Relaxed structures: Im-3m Cr(100) on Fm-3m CaO(100)

5 cells of Cr(100) on 4 of CaO(100), with [02-1] along [011]; the film is strained by +2.7% and +2.7% in the plane and −3.0% along its normal. The learned potential PET-MAD placed the film on the substrate, for up to three pairs of terminations. DFT then relaxed up to 6 Å on each side of the interface, with the rest of the substrate held and the rest of the film rigid, and the same atoms of each slab alone.

The interface (Ca32Cr40O32), relaxed in r2SCAN+rVV10:
104
Lattice="6.7783 0 0 0 6.7783 0 0 0 43.2" pbc="T T F"
Ca 1.696 1.692 6.909
Ca 5.085 1.692 6.909
O -0.001 3.386 6.94
O 3.389 3.386 6.94
Ca 1.696 5.081 6.909
Ca 5.085 5.081 6.909
O -0.001 6.775 6.94
O 3.389 6.775 6.94
O 1.694 1.694 9.285
O 5.083 1.694 9.285
Ca 0.001 3.388 9.275
Ca 3.39 3.388 9.275
O 1.694 5.084 9.285
O 5.083 5.084 9.285
Ca 0.001 6.777 9.275
Ca 3.39 6.777 9.275
O 0 0 11.666
O 3.389 0 11.666
Ca 1.695 1.695 11.666
Ca 5.084 1.695 11.666
O 0 3.389 11.666
O 3.389 3.389 11.666
Ca 1.695 5.084 11.666
Ca 5.084 5.084 11.666
Ca 0 0 14.063
Ca 3.389 0 14.063
O 1.695 1.695 14.063
O 5.084 1.695 14.063
Ca 0 3.389 14.063
Ca 3.389 3.389 14.063
O 1.695 5.084 14.063
O 5.084 5.084 14.063
O 0 0 16.459
O 3.389 0 16.459
Ca 1.695 1.695 16.459
Ca 5.084 1.695 16.459
O 0 3.389 16.459
O 3.389 3.389 16.459
Ca 1.695 5.084 16.459
Ca 5.084 5.084 16.459
Ca 0 0 18.856
Ca 3.389 0 18.856
O 1.695 1.695 18.856
O 5.084 1.695 18.856
Ca 0 3.389 18.856
Ca 3.389 3.389 18.856
O 1.695 5.084 18.856
O 5.084 5.084 18.856
Ca 1.694 1.695 21.227
Ca 5.083 1.695 21.244
Ca 1.694 5.085 21.244
Ca 5.084 5.084 21.241
O 3.415 3.407 21.253
O 6.761 3.415 21.253
O 3.406 6.752 21.252
O 6.751 6.762 21.252
O 1.692 1.696 23.471
Ca 6.747 0.073 23.638
O 5.076 1.689 23.553
Ca 3.42 3.317 23.637
Ca 0.074 3.421 23.64
O 1.69 5.093 23.553
Ca 3.318 6.748 23.635
O 5.089 5.08 23.96
Cr 5.111 5.067 26.059
Cr 3.8 1.082 26.435
Cr 6.463 2.274 26.445
Cr 1.14 6.385 26.429
Cr 2.333 3.723 26.451
Cr 5.816 0.276 27.78
Cr 1.738 1.669 27.834
Cr 4.438 3.071 27.785
Cr 0.338 4.373 27.783
Cr 3.132 5.752 27.781
Cr 3.779 0.998 29.308
Cr 6.473 2.347 29.312
Cr 2.411 3.714 29.313
Cr 5.125 5.063 29.258
Cr 1.062 6.409 29.307
Cr 5.804 0.312 30.76
Cr 1.736 1.672 30.771
Cr 4.447 3.033 30.761
Cr 0.376 4.384 30.76
Cr 3.097 5.741 30.76
Cr 3.77 0.995 32.252
Cr 6.481 2.351 32.252
Cr 2.414 3.707 32.252
Cr 5.125 5.062 32.252
Cr 1.058 6.418 32.252
Cr 5.803 0.317 33.683
Cr 1.736 1.673 33.683
Cr 4.447 3.029 33.683
Cr 0.38 4.384 33.683
Cr 3.092 5.74 33.683
Cr 3.77 0.995 35.114
Cr 6.481 2.351 35.114
Cr 2.414 3.707 35.114
Cr 5.125 5.062 35.114
Cr 1.058 6.418 35.114
Cr 5.803 0.317 36.545
Cr 1.736 1.673 36.545
Cr 4.447 3.029 36.545
Cr 0.38 4.384 36.545
Cr 3.092 5.74 36.545

The strained slab of Im-3m Cr(100) alone (Cr40), relaxed in r2SCAN+rVV10:
40
Lattice="6.7783 0 0 0 6.7783 0 0 0 23.04" pbc="T T F"
Cr 3.738 1.009 6.361
Cr 6.449 2.364 6.361
Cr 2.382 3.72 6.361
Cr 5.093 5.076 6.361
Cr 1.026 6.431 6.361
Cr 5.771 0.331 7.8
Cr 1.704 1.687 7.8
Cr 4.415 3.042 7.8
Cr 0.348 4.398 7.8
Cr 3.06 5.754 7.8
Cr 3.738 1.009 9.289
Cr 6.449 2.364 9.289
Cr 2.382 3.72 9.289
Cr 5.093 5.076 9.289
Cr 1.026 6.431 9.289
Cr 5.771 0.331 10.754
Cr 1.704 1.687 10.754
Cr 4.415 3.042 10.754
Cr 0.348 4.398 10.754
Cr 3.06 5.754 10.754
Cr 3.738 1.009 12.235
Cr 6.449 2.364 12.235
Cr 2.382 3.72 12.235
Cr 5.093 5.076 12.235
Cr 1.026 6.431 12.235
Cr 5.771 0.331 13.667
Cr 1.704 1.687 13.667
Cr 4.415 3.042 13.667
Cr 0.348 4.398 13.667
Cr 3.06 5.754 13.667
Cr 3.738 1.009 15.098
Cr 6.449 2.364 15.098
Cr 2.382 3.72 15.098
Cr 5.093 5.076 15.098
Cr 1.026 6.431 15.098
Cr 5.771 0.331 16.529
Cr 1.704 1.687 16.529
Cr 4.415 3.042 16.529
Cr 0.348 4.398 16.529
Cr 3.06 5.754 16.529
